Relaxed surfaces of MgF2 (P42/mnm)

Miller indices refer to the conventional cell with roughly a = 4.6 Å, c = 3.1 Å. A slab's termination, or an adsorbate's site, needn't be the most stable one. Unless it was free, the lattice is the bulk crystal's, which may come from another functional.

A (110) slab (12 F and 6 Mg atoms), relaxed in RPBE:
18
Lattice="3.134 0 0 0 6.7589 0 0 0 23.7261" pbc="T T F"
F 0 0 7.184
Mg 1.567 0 8.321
F 1.567 2.127 8.348
F 1.567 4.632 8.348
Mg 0 3.379 8.574
F 0 0 9.804
F 0 3.379 10.547
Mg 0 0 11.863
F 1.567 1.347 11.863
Mg 1.567 3.379 11.863
F 1.567 5.412 11.863
F 0 3.379 13.179
F 0 0 13.922
Mg 0 3.379 15.152
Mg 1.567 0 15.405
F 1.567 2.127 15.378
F 1.567 4.632 15.378
F 0 0 16.542

A (110) slab with H added as an adsorbate (24 F, 1 H and 12 Mg atoms, net moment 1 μB), relaxed in RPBE with the first 22 atoms held:
37
Lattice="6.2679 0 0 0 6.7589 0 0 0 23.7261" pbc="T T F"
F 0 0 5.934
F 3.134 0 5.934
Mg 1.567 0 7.071
Mg 4.701 0 7.071
F 1.567 2.127 7.098
F 4.701 2.127 7.098
F 1.567 4.632 7.098
F 4.701 4.632 7.098
Mg 0 3.379 7.324
Mg 3.134 3.379 7.324
F 0 0 8.554
F 3.134 0 8.554
F 0 3.379 9.297
F 3.134 3.379 9.297
Mg 0 0 10.613
Mg 3.134 0 10.613
F 1.567 1.347 10.613
F 4.701 1.347 10.613
Mg 1.567 3.379 10.613
Mg 4.701 3.379 10.613
F 1.567 5.412 10.613
F 4.701 5.412 10.613
F 0 3.379 11.928
F 3.134 3.379 11.931
F 0 6.757 12.673
F 3.134 6.757 12.674
Mg 0 3.377 13.901
Mg 3.133 3.377 13.906
F 1.565 2.124 14.126
F 4.701 2.125 14.128
F 1.566 4.63 14.13
F 4.701 4.63 14.127
Mg 1.566 6.756 14.157
Mg 4.701 6.757 14.157
F 0 6.756 15.296
F 3.133 6.757 15.295
H 2.909 3.38 17.462

A (110) slab with H added as an adsorbate (24 F, 1 H and 12 Mg atoms), relaxed in RPBE with the first 22 atoms held:
37
Lattice="6.2679 0 0 0 6.7589 0 0 0 23.7261" pbc="T T F"
F 0 0 5.934
F 3.134 0 5.934
Mg 1.567 0 7.071
Mg 4.701 0 7.071
F 1.567 2.127 7.098
F 4.701 2.127 7.098
F 1.567 4.632 7.098
F 4.701 4.632 7.098
Mg 0 3.379 7.324
Mg 3.134 3.379 7.324
F 0 0 8.554
F 3.134 0 8.554
F 0 3.379 9.297
F 3.134 3.379 9.297
Mg 0 0 10.613
Mg 3.134 0 10.613
F 1.567 1.347 10.613
F 4.701 1.347 10.613
Mg 1.567 3.379 10.613
Mg 4.701 3.379 10.613
F 1.567 5.412 10.613
F 4.701 5.412 10.613
F 0 3.391 11.948
F 3.134 3.423 11.908
F 3.134 6.686 12.633
F 0 6.719 12.769
Mg 3.134 3.395 13.892
F 1.629 2.063 13.955
F 4.639 2.063 13.955
Mg 0 3.321 14.01
Mg 1.633 6.748 14.055
Mg 4.635 6.748 14.054
F 1.559 4.66 14.151
F 4.709 4.66 14.151
F 3.134 0.001 15.265
F 0.001 0.258 15.515
H 6.267 1.28 15.855
